Relaxed structures: F-43m CdTe(110) on Ia-3 La2O3(110)

6 cells of CdTe(110) on 2 of La2O3(110), with [1-1-1] along [001]; the film is strained by +0.3% and +0.3% in the plane and −0.1% along its normal. The learned potential PET-MAD placed the film on the substrate, for up to three pairs of terminations. DFT then relaxed up to 6 Å on each side of the interface, with the rest of the substrate held and the rest of the film rigid, and the same atoms of each slab alone.

The strained slab of F-43m CdTe(110) alone (60 Cd and 60 Te atoms), relaxed in r2SCAN+rVV10:
120
Lattice="6.5441 9.2548 0 -13.0883 9.2548 0 0 0 34.56" pbc="T T F"
Te -5.905 5.259 6.718
Te -1.543 6.801 6.718
Te 2.82 8.344 6.718
Te -12.45 9.886 6.718
Te -8.087 11.429 6.718
Te -3.724 12.971 6.718
Cd -3.29 4.8 7.52
Cd 1.073 6.342 7.52
Cd 5.436 7.885 7.52
Cd -9.834 9.427 7.52
Cd -5.471 10.969 7.52
Cd -1.109 12.512 7.52
Cd 0.165 1.98 9.131
Cd -6.379 6.607 9.131
Cd -2.017 8.149 9.131
Cd 2.346 9.692 9.131
Cd -8.561 12.777 9.131
Cd -4.198 14.319 9.131
Te -2.566 2.759 9.252
Te 1.796 4.301 9.252
Te -9.11 7.386 9.252
Te -4.748 8.929 9.252
Te -0.385 10.471 9.252
Te -6.929 15.098 9.252
Cd -3.122 4.351 11.514
Te -5.849 5.122 11.514
Cd 1.24 5.894 11.514
Te -1.487 6.665 11.514
Te 2.876 8.207 11.514
Cd -9.667 8.979 11.514
Te -12.393 9.75 11.514
Cd -5.304 10.521 11.514
Te -8.031 11.292 11.514
Cd -0.941 12.064 11.514
Te -3.668 12.835 11.514
Cd -7.485 16.691 11.514
Cd 0.149 2.038 13.82
Te -2.577 2.809 13.82
Te 1.786 4.351 13.82
Cd -6.395 6.665 13.82
Te -9.121 7.436 13.82
Cd -2.032 8.207 13.82
Te -4.759 8.979 13.82
Cd 2.331 9.75 13.82
Te -0.396 10.521 13.82
Cd -8.576 12.835 13.82
Cd -4.213 14.377 13.82
Te -6.94 15.148 13.82
Cd -3.122 4.351 16.126
Te -5.849 5.122 16.126
Cd 1.24 5.894 16.126
Te -1.487 6.665 16.126
Te 2.876 8.207 16.126
Cd -9.667 8.979 16.126
Te -12.393 9.75 16.126
Cd -5.304 10.521 16.126
Te -8.031 11.292 16.126
Cd -0.941 12.064 16.126
Te -3.668 12.835 16.126
Cd -7.485 16.691 16.126
Cd 0.149 2.038 18.432
Te -2.577 2.809 18.432
Te 1.786 4.351 18.432
Cd -6.395 6.665 18.432
Te -9.121 7.436 18.432
Cd -2.032 8.207 18.432
Te -4.759 8.979 18.432
Cd 2.331 9.75 18.432
Te -0.396 10.521 18.432
Cd -8.576 12.835 18.432
Cd -4.213 14.377 18.432
Te -6.94 15.148 18.432
Cd -3.122 4.351 20.738
Te -5.849 5.122 20.738
Cd 1.24 5.894 20.738
Te -1.487 6.665 20.738
Te 2.876 8.207 20.738
Cd -9.667 8.979 20.738
Te -12.393 9.75 20.738
Cd -5.304 10.521 20.738
Te -8.031 11.292 20.738
Cd -0.941 12.064 20.738
Te -3.668 12.835 20.738
Cd -7.485 16.691 20.738
Cd 0.149 2.038 23.044
Te -2.577 2.809 23.044
Te 1.786 4.351 23.044
Cd -6.395 6.665 23.044
Te -9.121 7.436 23.044
Cd -2.032 8.207 23.044
Te -4.759 8.979 23.044
Cd 2.331 9.75 23.044
Te -0.396 10.521 23.044
Cd -8.576 12.835 23.044
Cd -4.213 14.377 23.044
Te -6.94 15.148 23.044
Te -5.815 5.076 25.304
Te -1.452 6.619 25.304
Te 2.911 8.161 25.304
Te -12.359 9.703 25.304
Te -7.996 11.246 25.304
Te -3.634 12.788 25.304
Cd -3.084 4.299 25.431
Cd 1.278 5.841 25.431
Cd -9.628 8.926 25.431
Cd -5.266 10.469 25.431
Cd -0.903 12.011 25.431
Cd -7.447 16.639 25.431
Cd 0.01 2.492 27.036
Cd -6.535 7.119 27.036
Cd -2.172 8.662 27.036
Cd 2.191 10.204 27.036
Cd -8.716 13.289 27.036
Cd -4.353 14.832 27.036
Te -2.608 2.95 27.842
Te 1.755 4.493 27.842
Te -9.152 7.578 27.842
Te -4.789 9.12 27.842
Te -0.426 10.663 27.842
Te -6.97 15.29 27.842

The interface (60 Cd, 80 La, 120 O and 60 Te atoms), relaxed in r2SCAN+rVV10:
320
Lattice="6.5441 9.2548 0 -13.0883 9.2548 0 0 0 56" pbc="T T F"
La 1.867 5.608 7.084
O -7.515 10.188 7.134
O 2.301 10.188 7.134
La -1.405 14.863 7.084
O -3.95 8.563 7.18
O 5.866 8.563 7.18
O -5.606 5.542 7.267
La -1.835 7.83 7.291
La -8.379 12.456 7.324
La 1.437 12.456 7.324
O -8.879 14.797 7.267
La -5.107 17.085 7.291
O -0.43 5.976 7.375
O -3.702 15.231 7.375
O 2.182 3.456 7.487
La -5.23 10.528 7.486
La 4.586 10.528 7.486
O -1.09 12.711 7.487
O -2.876 3.511 7.581
O -6.148 12.766 7.581
O -10.645 9.176 8.8
O -0.828 9.176 8.8
La -5.065 7.072 8.882
La 4.751 7.072 8.882
O -7.581 6.875 8.964
O 2.235 6.875 8.964
O -0.577 2.401 9.109
La -1.573 4.601 9.105
O -3.849 11.656 9.109
La -4.845 13.856 9.105
O -2.661 6.83 9.205
La -8.212 9.248 9.156
La 1.604 9.248 9.156
O -5.933 16.084 9.205
La -11.321 11.447 9.417
La -1.505 11.446 9.417
O -8.82 11.604 9.437
O 0.996 11.604 9.437
O -5.814 9.372 9.452
O 4.002 9.372 9.452
O -2.71 3.474 11.028
O -5.479 5.976 11.017
La -1.453 7.955 10.995
O -5.982 12.729 11.028
O -8.751 15.23 11.017
La -4.725 17.21 10.995
O -0.543 5.659 11.138
O -3.815 14.914 11.138
La -1.475 1.429 11.193
La -7.994 6.041 11.194
La 1.822 6.041 11.194
La -4.747 10.683 11.193
O 2.224 3.686 11.266
O -8.95 8.359 11.33
O 0.866 8.359 11.33
O -12.203 10.138 11.345
O -2.386 10.138 11.345
O -1.048 12.94 11.266
La -5.077 3.617 11.403
La -8.349 12.872 11.403
La -1.823 4.759 12.946
O -5.649 9.246 12.874
O 4.167 9.246 12.874
La -5.095 14.014 12.946
O -2.488 7.166 12.964
O -5.76 16.421 12.964
O -9.032 11.274 13.085
O 0.784 11.274 13.085
La 1.636 2.314 13.175
La -4.908 6.941 13.175
La 4.908 6.941 13.175
La -1.636 11.569 13.175
O -0.784 2.609 13.264
O -4.056 11.863 13.264
O -7.328 6.716 13.385
O 2.488 6.716 13.385
La -7.994 9.123 13.403
La 1.822 9.123 13.403
O -4.167 4.636 13.475
O -7.439 13.891 13.475
La -1.45 1.025 14.95
O 2.377 3.726 15.021
O -0.895 5.52 15.036
La -4.722 10.28 14.95
O -0.895 12.981 15.021
O -4.167 14.775 15.036
O -12.047 10.208 15.111
O -2.231 10.208 15.111
La -1.822 7.834 15.178
O -9.265 8.241 15.246
O 0.551 8.241 15.246
La -8.367 12.462 15.178
La 1.45 12.462 15.178
La -5.095 17.089 15.178
O -4.313 7.937 15.321
O 5.503 7.937 15.321
O -7.095 10.424 15.336
O 2.721 10.424 15.336
La -8.367 5.916 15.407
La 1.45 5.916 15.407
O -4.056 4.558 16.882
O -7.328 13.812 16.882
O -1.041 2.271 16.971
La 1.45 2.446 16.954
O -4.313 11.525 16.971
La -1.822 11.7 16.954
O -7.095 7.071 17.093
O 2.721 7.071 17.093
La -1.636 4.627 17.182
La -8.18 9.255 17.182
La 1.636 9.255 17.182
La -4.908 13.882 17.182
O -9.265 11.438 17.272
O 0.551 11.438 17.272
La -4.722 6.809 17.411
O -2.231 6.984 17.393
La -7.994 16.064 17.411
O -5.503 16.239 17.393
O 0.784 4.697 17.482
O -2.488 13.952 17.482
La -4.722 3.339 18.958
O -9.265 8.085 19.028
O 0.551 8.085 19.028
O -12.047 10.572 19.043
O -2.231 10.572 19.043
La -7.994 12.594 18.958
O -7.095 10.269 19.118
O 2.721 10.269 19.118
La -1.45 1.42 19.186
La -7.994 6.048 19.186
La 1.822 6.048 19.186
La -4.722 10.675 19.186
O -2.377 3.735 19.329
O -5.649 5.528 19.343
O -4.314 8.302 19.254
O 5.503 8.302 19.254
O -5.649 12.99 19.329
O -8.921 14.783 19.343
La -11.639 8.23 19.414
La -1.822 8.23 19.414
O 0.874 4.611 20.871
O -2.409 13.878 20.901
La -8.371 9.384 20.96
La 1.442 9.404 20.992
O -9.05 11.773 20.951
O 0.82 11.836 21.034
O -2.481 6.617 21.093
O -5.739 15.885 21.119
La -4.91 6.922 21.189
La -11.455 11.552 21.195
La -1.631 11.563 21.172
La -8.165 16.215 21.186
O -7.33 7.232 21.259
O 2.505 7.268 21.266
O -0.798 2.068 21.396
La -1.445 4.467 21.405
O -0.91 9.281 21.441
O -4.053 11.349 21.4
La -4.72 13.728 21.428
O -10.732 9.211 21.473
La -7.975 5.676 22.994
La 1.849 5.678 22.963
O -4.214 8.331 23.044
O -7.455 10.179 23.039
O -5.539 5.551 23.104
O 5.732 8.296 23.126
O 2.29 10.195 23.137
O -8.751 14.871 23.083
La -1.849 7.793 23.22
La -8.351 12.497 23.19
La -5.045 17.095 23.226
O 2.272 3.34 23.288
O -2.714 3.622 23.347
La 1.454 12.464 23.276
O -0.539 5.75 23.368
O -0.991 12.509 23.376
O -5.939 12.906 23.401
La -1.755 1.312 23.543
La -5.087 10.509 23.491
O -3.86 14.986 23.465
O -0.686 9.273 24.639
O -10.623 9.416 24.574
O -7.596 7.083 24.748
O 2.325 6.962 24.848
O -0.386 2.66 24.943
O -2.872 6.542 24.943
La -5.15 7.128 24.939
La 4.69 7.113 24.927
O -3.695 11.743 24.956
La -1.609 4.69 25.082
La -8.157 9.323 25.105
La 1.701 9.174 25.193
O 3.991 9.254 25.221
La -1.452 11.267 25.222
La -4.795 13.785 25.16
La -11.174 11.459 25.282
O -8.863 11.65 25.251
O -5.834 9.265 25.35
O 0.922 11.545 25.715
O -6.091 15.717 25.723
Cd -5.944 16.488 27.714
Cd 0.818 12.149 27.777
Te -4.196 5.23 27.918
Te 0.111 6.658 27.86
Te -6.498 11.483 27.867
Te -2.049 13.021 27.992
Te -10.729 9.501 28.058
Te 4.445 8.108 28.208
Cd -3.875 10.964 28.506
Cd 2.679 6.112 28.752
Cd -8.057 9.416 28.823
Cd -1.637 4.752 28.853
Te 1.133 10.537 30.182
Te -5.352 15.139 30.242
Cd -4.701 6.565 30.337
Cd -0.362 8.123 30.288
Te -3.111 8.921 30.291
Cd -11.34 11.037 30.285
Cd -6.873 12.781 30.333
Te -0.96 2.609 30.41
Te -7.429 7.273 30.419
Cd 3.784 9.648 30.409
Cd -2.686 14.304 30.406
Te -9.686 13.334 30.456
Cd -1.498 4.24 32.649
Te -4.225 5.011 32.649
Cd 2.864 5.783 32.649
Te 0.138 6.554 32.649
Te 4.5 8.096 32.649
Cd -8.043 8.868 32.649
Te -10.769 9.639 32.649
Cd -3.68 10.41 32.649
Te -6.407 11.181 32.649
Cd 0.683 11.952 32.649
Te -2.044 12.724 32.649
Cd -5.861 16.58 32.649
Te -0.953 2.698 34.955
Cd -4.77 6.554 34.955
Te -7.497 7.325 34.955
Cd -0.408 8.096 34.955
Te -3.134 8.868 34.955
Cd 3.955 9.639 34.955
Te 1.228 10.41 34.955
Cd -11.315 11.181 34.955
Cd -6.952 12.724 34.955
Te -9.679 13.495 34.955
Cd -2.589 14.266 34.955
Te -5.316 15.037 34.955
Cd -1.498 4.24 37.261
Te -4.225 5.011 37.261
Cd 2.864 5.783 37.261
Te 0.138 6.554 37.261
Te 4.5 8.096 37.261
Cd -8.043 8.868 37.261
Te -10.769 9.639 37.261
Cd -3.68 10.41 37.261
Te -6.407 11.181 37.261
Cd 0.683 11.952 37.261
Te -2.044 12.724 37.261
Cd -5.861 16.58 37.261
Te -0.953 2.698 39.567
Cd -4.77 6.554 39.567
Te -7.497 7.325 39.567
Cd -0.408 8.096 39.567
Te -3.134 8.868 39.567
Cd 3.955 9.639 39.567
Te 1.228 10.41 39.567
Cd -11.315 11.181 39.567
Cd -6.952 12.724 39.567
Te -9.679 13.495 39.567
Cd -2.589 14.266 39.567
Te -5.316 15.037 39.567
Cd -1.498 4.24 41.874
Te -4.225 5.011 41.874
Cd 2.864 5.783 41.874
Te 0.138 6.554 41.874
Te 4.5 8.096 41.874
Cd -8.043 8.868 41.874
Te -10.769 9.639 41.874
Cd -3.68 10.41 41.874
Te -6.407 11.181 41.874
Cd 0.683 11.952 41.874
Te -2.044 12.724 41.874
Cd -5.861 16.58 41.874
Te -0.953 2.698 44.18
Cd -4.77 6.554 44.18
Te -7.497 7.325 44.18
Cd -0.408 8.096 44.18
Te -3.134 8.868 44.18
Cd 3.955 9.639 44.18
Te 1.228 10.41 44.18
Cd -11.315 11.181 44.18
Cd -6.952 12.724 44.18
Te -9.679 13.495 44.18
Cd -2.589 14.266 44.18
Te -5.316 15.037 44.18
Te -4.191 4.965 46.439
Te 0.172 6.507 46.439
Te 4.535 8.05 46.439
Te -10.735 9.592 46.439
Te -6.372 11.135 46.439
Te -2.01 12.677 46.439
Cd -1.46 4.188 46.566
Cd 2.902 5.73 46.566
Cd -8.005 8.815 46.566
Cd -3.642 10.358 46.566
Cd 0.721 11.9 46.566
Cd -5.823 16.528 46.566
Cd 1.634 2.381 48.171
Cd -4.911 7.008 48.171
Cd -0.548 8.551 48.171
Cd 3.815 10.093 48.171
Cd -7.092 13.178 48.171
Cd -2.729 14.721 48.171
Te -0.984 2.839 48.977
Te -7.528 7.467 48.977
Te -3.165 9.009 48.977
Te 1.198 10.552 48.977
Te -9.709 13.636 48.977
Te -5.346 15.179 48.977
